Relaxed crystal structures

TlSrPS4 (Pnma), relaxed in r2SCAN+rVV10:
{"group": "Pnma", "cell": {"a": 12.415, "b": 6.584, "c": 8.668}, "sites": [["Tl", "4c", 0.1057, 0.25, 0.1257], ["Sr", "4c", 0.1373, 0.25, 0.6094], ["P", "4c", 0.3486, 0.25, 0.8754], ["S", "4c", 0.432, 0.25, 0.0785], ["S", "4c", 0.4452, 0.25, 0.6853], ["S", "8d", 0.2489, 0.0019, 0.8654]]}

KSrPS4 (Pnma), relaxed in r2SCAN+rVV10:
{"group": "Pnma", "cell": {"a": 16.673, "b": 6.619, "c": 6.553}, "sites": [["K", "4c", 0.2884, 0.25, 0.9755], ["Sr", "4c", 0.0233, 0.25, 0.7899], ["P", "4c", 0.0985, 0.25, 0.2786], ["S", "4c", 0.9777, 0.25, 0.3439], ["S", "4c", 0.1696, 0.25, 0.5301], ["S", "8d", 0.1222, 0.0027, 0.1019]]}

CsSrPS4 (Pnma), relaxed in r2SCAN+rVV10:
{"group": "Pnma", "cell": {"a": 18.003, "b": 6.783, "c": 6.371}, "sites": [["Cs", "4c", 0.2938, 0.25, 1.043], ["Sr", "4c", 0.0174, 0.25, 0.7969], ["P", "4c", 0.0959, 0.25, 0.2775], ["S", "4c", 0.9833, 0.25, 0.3346], ["S", "4c", 0.1573, 0.25, 0.544], ["S", "8d", 0.1175, 0.0055, 0.0992]]}

CsSrPSe4 (Pnma), relaxed in r2SCAN+rVV10:
{"group": "Pnma", "cell": {"a": 18.404, "b": 7.106, "c": 6.733}, "sites": [["Cs", "4c", 0.2902, 0.25, 0.0155], ["Sr", "4c", 0.0211, 0.25, 0.7931], ["P", "4c", 0.095, 0.25, 0.2768], ["Se", "4c", 0.9774, 0.25, 0.3443], ["Se", "4c", 0.1639, 0.25, 0.5419], ["Se", "8d", 0.1163, 0.999, 0.0921]]}

CsSrPSe2S2 (Pnma), relaxed in r2SCAN+rVV10:
{"group": "Pnma", "cell": {"a": 18.111, "b": 6.861, "c": 6.715}, "sites": [["Cs", "4c", 0.2834, 0.25, -0.0239], ["Sr", "4c", 0.0202, 0.25, 0.7936], ["P", "4c", 0.0921, 0.25, 0.269], ["Se", "4c", 0.973, 0.25, 0.3429], ["Se", "4c", 0.1634, 0.25, 0.5336], ["S", "8d", 0.1116, 1.0091, 0.0972]]}

TlSrPS4 (Pnma), relaxed in r2SCAN+rVV10:
{"group": "Pnma", "cell": {"a": 16.777, "b": 6.602, "c": 6.414}, "sites": [["Tl", "4c", 0.2923, 0.25, 0.9854], ["Sr", "4c", 0.0203, 0.25, 0.7936], ["P", "4c", 0.1023, 0.25, 0.2797], ["S", "4c", 0.981, 0.25, 0.3341], ["S", "4c", 0.1691, 0.25, 0.5422], ["S", "8d", 0.1265, 0.0015, 0.1001]]}

KSrPSe3S (Pnma), relaxed in r2SCAN+rVV10:
{"group": "Pnma", "cell": {"a": 17.148, "b": 6.953, "c": 6.724}, "sites": [["K", "4c", 0.2884, 0.25, 0.9768], ["Sr", "4c", 0.0241, 0.25, 0.7929], ["P", "4c", 0.1002, 0.25, 0.2873], ["Se", "4c", 0.9728, 0.25, 0.3451], ["S", "4c", 0.1665, 0.25, 0.5359], ["Se", "8d", 0.1254, 0.9974, 0.0994]]}

RbSrPSe2S2 (Pnma), relaxed in r2SCAN+rVV10:
{"group": "Pnma", "cell": {"a": 12.564, "b": 6.741, "c": 9.157}, "sites": [["Rb", "4c", 0.1025, 0.25, 0.1224], ["Sr", "4c", 0.1463, 0.25, 0.6047], ["P", "4c", 0.344, 0.25, 0.8764], ["Se", "4c", 0.4322, 0.25, 0.0837], ["Se", "4c", 0.4508, 0.25, 0.6853], ["S", "8d", 0.2486, 0.0055, 0.8638]]}

CsSrPSe2S2 (Pnma), relaxed in r2SCAN+rVV10:
{"group": "Pnma", "cell": {"a": 11.89, "b": 6.844, "c": 9.774}, "sites": [["Cs", "4c", 0.0808, 0.25, 0.1274], ["Sr", "4c", 0.1552, 0.25, 0.5981], ["P", "4c", 0.3334, 0.25, 0.88], ["Se", "4c", 0.4256, 0.25, 0.0745], ["Se", "4c", 0.4485, 0.25, 0.7036], ["S", "8d", 0.2363, 0.0051, 0.8654]]}

CsSrPSeS3 (Pnma), relaxed in r2SCAN+rVV10:
{"group": "Pnma", "cell": {"a": 18.141, "b": 6.795, "c": 6.538}, "sites": [["Cs", "4c", 0.2871, 0.25, 0.9994], ["Sr", "4c", 0.0195, 0.25, 0.7988], ["P", "4c", 0.0956, 0.25, 0.2776], ["Se", "4c", 0.9751, 0.25, 0.337], ["S", "4c", 0.1568, 0.25, 0.5374], ["S", "8d", 0.1157, 0.0067, 0.1016]]}

CsSrPSeS3 (Pnma), relaxed in r2SCAN+rVV10:
{"group": "Pnma", "cell": {"a": 11.782, "b": 6.752, "c": 9.67}, "sites": [["Cs", "4c", 0.0741, 0.25, 0.1208], ["Sr", "4c", 0.1523, 0.25, 0.5988], ["P", "4c", 0.3361, 0.25, 0.8758], ["Se", "4c", 0.4256, 0.25, 0.0749], ["S", "4c", 0.4462, 0.25, 0.7128], ["S", "8d", 0.2374, 0.0024, 0.861]]}

LiSrCuI4 (Pnma), relaxed in r2SCAN+rVV10:
{"group": "Pnma", "cell": {"a": 15.754, "b": 8.668, "c": 7.478}, "sites": [["Li", "4c", 0.441, 0.25, 0.6033], ["Sr", "4c", 0.2513, 0.25, 0.0033], ["Cu", "4c", 0.0719, 0.25, 0.3888], ["I", "4c", 0.0923, 0.25, 0.7295], ["I", "4c", 0.4213, 0.25, 0.2454], ["I", "8d", 0.1496, 0.0026, 0.2516]]}

TlSrCuI4 (Pnma), relaxed in r2SCAN+rVV10:
{"group": "Pnma", "cell": {"a": 18.183, "b": 8.075, "c": 7.077}, "sites": [["Tl", "4c", 0.5113, 0.25, 0.6384], ["Sr", "4c", 0.2843, 0.25, -0.031], ["Cu", "4c", 0.0929, 0.25, 0.2958], ["I", "4c", 0.1644, 0.25, 0.6197], ["I", "4c", 0.4535, 0.25, 0.1303], ["I", "8d", 0.1484, -0.0033, 0.1223]]}

CsSrAsS4 (Pnma), relaxed in r2SCAN+rVV10:
{"group": "Pnma", "cell": {"a": 17.84, "b": 6.865, "c": 6.681}, "sites": [["Cs", "4c", 0.2864, 0.25, -0.0116], ["Sr", "4c", 0.023, 0.25, 0.7882], ["As", "4c", 0.0919, 0.25, 0.2789], ["S", "4c", 0.9737, 0.25, 0.3576], ["S", "4c", 0.1638, 0.25, 0.5383], ["S", "8d", 0.1118, 0.9977, 0.0908]]}

SrPbSiS4 (Pnma), relaxed in r2SCAN:
{"group": "Pnma", "cell": {"a": 17.082, "b": 6.712, "c": 6.313}, "sites": [["Pb", "4c", 0.2843, 0.25, 0.8957], ["Sr", "4c", 0.0106, 0.25, 0.8066], ["Si", "4c", 0.1074, 0.25, 0.2995], ["S", "4c", 0.9837, 0.25, 0.3241], ["S", "4c", 0.1622, 0.25, 0.5974], ["S", "8d", 0.1382, 1.0001, 0.1101]]}

TlSrPOS3 (Pnma), relaxed in r2SCAN:
{"group": "Pnma", "cell": {"a": 12.5, "b": 6.62, "c": 8.441}, "sites": [["Tl", "4c", 0.1043, 0.25, 0.1071], ["Sr", "4c", 0.1296, 0.25, 0.6111], ["P", "4c", 0.3672, 0.25, 0.8715], ["S", "4c", 0.4292, 0.25, 0.0962], ["O", "4c", 0.457, 0.25, 0.7497], ["S", "8d", 0.2679, 0.0045, 0.8442]]}

TlSrPOS3 (Pnma), relaxed in r2SCAN:
{"group": "Pnma", "cell": {"a": 17.582, "b": 6.882, "c": 6.142}, "sites": [["Tl", "4c", 0.2442, 0.25, 0.8301], ["Sr", "4c", 0.0158, 0.25, 0.7957], ["P", "4c", 0.0933, 0.25, 0.305], ["S", "4c", 0.9766, 0.25, 0.3173], ["O", "4c", 0.1261, 0.25, 0.535], ["S", "8d", 0.1235, 0.0124, 0.1223]]}

CsSrPSeS3 (Pnma), relaxed in r2SCAN+rVV10:
{"group": "Pnma", "cell": {"a": 17.918, "b": 6.872, "c": 6.584}, "sites": [["Cs", "4c", 0.2878, 0.25, 0.0023], ["Sr", "4c", 0.0191, 0.25, 0.7902], ["P", "4c", 0.0914, 0.25, 0.2703], ["S", "4c", 0.9803, 0.25, 0.3445], ["Se", "4c", 0.1647, 0.25, 0.5376], ["S", "8d", 0.1122, 0.0091, 0.0958]]}
